Relaxed structures: Pnma GeS(100) on P-3m1 ZrS2(0001)

3 cells of GeS(100) on 4 of ZrS2(0001), with [010] along [11-20]; the film is strained by +2.1% and −3.7% in the plane and +0.5% along its normal. The learned potential PET-MAD placed the film on the substrate, for up to three pairs of terminations. DFT then relaxed up to 6 Å on each side of the interface, with the rest of the substrate held and the rest of the film rigid, and the same atoms of each slab alone.

The interface (30 Ge, 62 S and 16 Zr atoms), relaxed in r2SCAN+rVV10:
108
Lattice="3.6779 0 0 0 12.7406 0 0 0 60.48" pbc="T T F"
S 1.838 1.054 6.554
S 3.677 4.239 6.554
S 1.838 7.425 6.554
S 3.677 10.61 6.554
Zr 1.835 3.173 7.993
Zr 3.674 6.358 7.993
Zr 1.835 9.543 7.993
Zr 3.674 12.728 7.993
S 0 2.119 9.427
S 1.839 5.305 9.427
S 0 8.49 9.427
S 1.839 11.675 9.427
S 1.839 1.062 12.348
S 0 4.247 12.348
S 1.839 7.432 12.348
S 0 10.617 12.348
Zr 0 0 13.789
Zr 1.839 3.185 13.789
Zr 0 6.37 13.789
Zr 1.839 9.555 13.789
S 0 2.123 15.23
S 1.839 5.309 15.23
S 0 8.494 15.23
S 1.839 11.679 15.23
S 1.839 1.062 18.205
S 0 4.247 18.205
S 1.839 7.432 18.205
S 0 10.617 18.205
Zr 0 0 19.646
Zr 1.839 3.185 19.646
Zr 0 6.37 19.646
Zr 1.839 9.555 19.646
S 0 2.123 21.087
S 1.839 5.309 21.087
S 0 8.494 21.087
S 1.839 11.679 21.087
S 1.836 1.063 24.034
S 3.675 4.265 24.025
S 1.836 7.448 24.027
S 3.675 10.633 24.027
Zr 3.675 0.005 25.478
Zr 1.836 3.191 25.452
Zr 3.675 6.385 25.467
Zr 1.836 9.569 25.464
S 3.675 2.144 26.906
S 1.836 5.321 26.905
S 3.674 8.515 26.913
S 1.835 11.685 26.923
Ge 3.655 10.647 29.901
Ge 3.652 2.246 30.037
Ge 3.653 6.38 29.986
S 1.813 0.632 30.189
S 1.815 9.053 30.187
S 1.814 4.79 30.308
S 3.652 11.201 32.25
S 3.653 6.968 32.314
S 3.653 2.693 32.416
Ge 1.813 0.05 32.531
Ge 1.813 8.566 32.554
Ge 1.813 4.285 32.671
Ge 3.66 1.041 35.261
Ge 3.66 5.288 35.261
Ge 3.66 9.535 35.261
S 1.819 2.627 35.541
S 1.819 6.874 35.541
S 1.819 11.121 35.541
S 3.658 0.504 37.634
S 3.658 4.751 37.634
S 3.658 8.998 37.634
Ge 1.815 3.164 37.913
Ge 1.815 7.411 37.913
Ge 1.815 11.658 37.913
Ge 3.654 2.186 40.547
Ge 3.654 6.433 40.547
Ge 3.654 10.68 40.547
S 1.819 0.602 40.829
S 1.819 4.849 40.829
S 1.819 9.096 40.829
S 3.658 2.724 42.914
S 3.658 6.971 42.914
S 3.658 11.218 42.914
Ge 1.821 0.064 43.197
Ge 1.821 4.311 43.197
Ge 1.821 8.557 43.197
Ge 3.66 1.041 45.835
Ge 3.66 5.288 45.835
Ge 3.66 9.535 45.835
S 1.819 2.627 46.114
S 1.819 6.874 46.114
S 1.819 11.121 46.114
S 3.658 0.504 48.208
S 3.658 4.751 48.208
S 3.658 8.998 48.208
Ge 1.815 3.164 48.487
Ge 1.815 7.411 48.487
Ge 1.815 11.658 48.487
Ge 3.647 2.245 51.239
Ge 3.647 6.491 51.239
Ge 3.647 10.738 51.239
S 1.812 0.655 51.521
S 1.812 4.902 51.521
S 1.812 9.149 51.521
S 3.651 2.79 53.577
S 3.651 7.037 53.577
S 3.651 11.284 53.577
Ge 1.811 0.136 53.868
Ge 1.811 4.383 53.868
Ge 1.811 8.63 53.868

The strained slab of Pnma GeS(100) alone (30 Ge and 30 S atoms), relaxed in r2SCAN+rVV10:
60
Lattice="3.6779 0 0 0 12.7406 0 0 0 38.4" pbc="T T F"
Ge 3.653 2.223 7.248
Ge 3.651 6.47 7.247
Ge 3.653 10.717 7.248
S 1.815 0.631 7.521
S 1.812 4.878 7.521
S 1.814 9.125 7.522
S 3.653 2.746 9.591
S 3.653 6.993 9.591
S 3.653 11.239 9.591
Ge 1.815 0.088 9.872
Ge 1.814 4.335 9.872
Ge 1.815 8.583 9.873
Ge 3.665 1.023 12.588
Ge 3.665 5.269 12.588
Ge 3.665 9.516 12.588
S 1.823 2.608 12.867
S 1.823 6.855 12.867
S 1.823 11.102 12.867
S 3.663 0.485 14.96
S 3.663 4.732 14.96
S 3.663 8.979 14.96
Ge 1.82 3.145 15.239
Ge 1.82 7.392 15.239
Ge 1.82 11.639 15.239
Ge 3.658 2.168 17.873
Ge 3.658 6.415 17.873
Ge 3.658 10.661 17.873
S 1.823 0.584 18.154
S 1.823 4.83 18.154
S 1.823 9.077 18.154
S 3.662 2.705 20.24
S 3.662 6.952 20.24
S 3.662 11.199 20.24
Ge 1.826 0.045 20.523
Ge 1.826 4.292 20.523
Ge 1.826 8.539 20.523
Ge 3.665 1.023 23.161
Ge 3.665 5.269 23.161
Ge 3.665 9.516 23.161
S 1.823 2.608 23.44
S 1.823 6.855 23.44
S 1.823 11.102 23.44
S 3.663 0.485 25.534
S 3.663 4.732 25.534
S 3.663 8.979 25.534
Ge 1.82 3.145 25.813
Ge 1.82 7.392 25.813
Ge 1.82 11.639 25.813
Ge 3.651 2.226 28.565
Ge 3.651 6.473 28.565
Ge 3.651 10.72 28.565
S 1.817 0.636 28.847
S 1.817 4.883 28.847
S 1.817 9.13 28.847
S 3.655 2.771 30.903
S 3.655 7.018 30.903
S 3.655 11.265 30.903
Ge 1.816 0.117 31.194
Ge 1.816 4.364 31.194
Ge 1.816 8.611 31.194
